Relaxed crystal structures

ZnFeO2 (P-4m2), relaxed in r2SCAN+U:
{"group": "P-4m2", "cell": {"a": 3.169, "c": 4.828}, "sites": [["Fe", "1a", 0, 0, 0], ["Zn", "1c", 0.5, 0.5, 0.5], ["O", "2g", 0, 0.5, 0.2588]]}

ZnFeO2 (P-4m2), relaxed in PBE0:
{"group": "P-4m2", "cell": {"a": 3.176, "c": 4.812}, "sites": [["Fe", "1a", 0, 0, 0], ["Zn", "1c", 0.5, 0.5, 0.5], ["O", "2g", 0, 0.5, 0.2568]]}

MnFeO2 (P-4m2), relaxed in r2SCAN+U:
{"group": "P-4m2", "cell": {"a": 3.498, "c": 4.122}, "sites": [["Fe", "1a", 0, 0, 0], ["Mn", "1c", 0.5, 0.5, 0.5], ["O", "2g", 0, 0.5, 0.2363]]}

ZnFe2O3 (F222), relaxed in r2SCAN+U:
{"group": "F222", "cell": {"a": 4.323, "b": 4.594, "c": 14.719}, "sites": [["Zn", "4a", 0, 0, 0], ["Fe", "8g", 0, 0, 0.3349], ["O", "4d", 0.25, 0.25, 0.75], ["O", "8h", 0.25, 0.25, 0.0797]]}

CuFeO2 (I-42d), relaxed in r2SCAN+U:
{"group": "I-42d", "cell": {"a": 4.552, "c": 9.049}, "sites": [["Fe", "4a", 0, 0, 0], ["Cu", "4b", 0, 0, 0.5], ["O", "8d", 0.222, 0.25, 0.125]]}

ZnFeO2 (Pmc21), relaxed in r2SCAN+U:
{"group": "Pmc2_1", "cell": {"a": 3.205, "b": 5.831, "c": 5.214}, "sites": [["Fe", "2a", 0, 0.3331, 0], ["Zn", "2b", 0.5, 0.8335, 0.0027], ["O", "2a", 0, 0.3381, 0.3957], ["O", "2b", 0.5, 0.8489, 0.3825]]}

ZnCoO2 (Pmc21), relaxed in r2SCAN+U:
{"group": "Pmc2_1", "cell": {"a": 3.24, "b": 5.627, "c": 5.22}, "sites": [["Co", "2a", 0, 0.3336, 0], ["Zn", "2b", 0.5, 0.8345, -0.0002], ["O", "2a", 0, 0.3314, 0.3818], ["O", "2b", 0.5, 0.8344, 0.3787]]}

FeO (P42/mmc), relaxed in r2SCAN+U:
{"group": "P4_2/mmc", "cell": {"a": 3.012, "c": 5.373}, "sites": [["Fe", "2c", 0, 0.5, 0], ["O", "2e", 0, 0, 0.25]]}

ZnFeO2 (P42/mmc), relaxed in r2SCAN+U:
{"group": "P4_2/mmc", "cell": {"a": 3.08, "c": 10.162}, "sites": [["Fe", "2a", 0, 0, 0], ["Zn", "2f", 0.5, 0.5, 0.25], ["O", "4i", 0, 0.5, 0.1308]]}
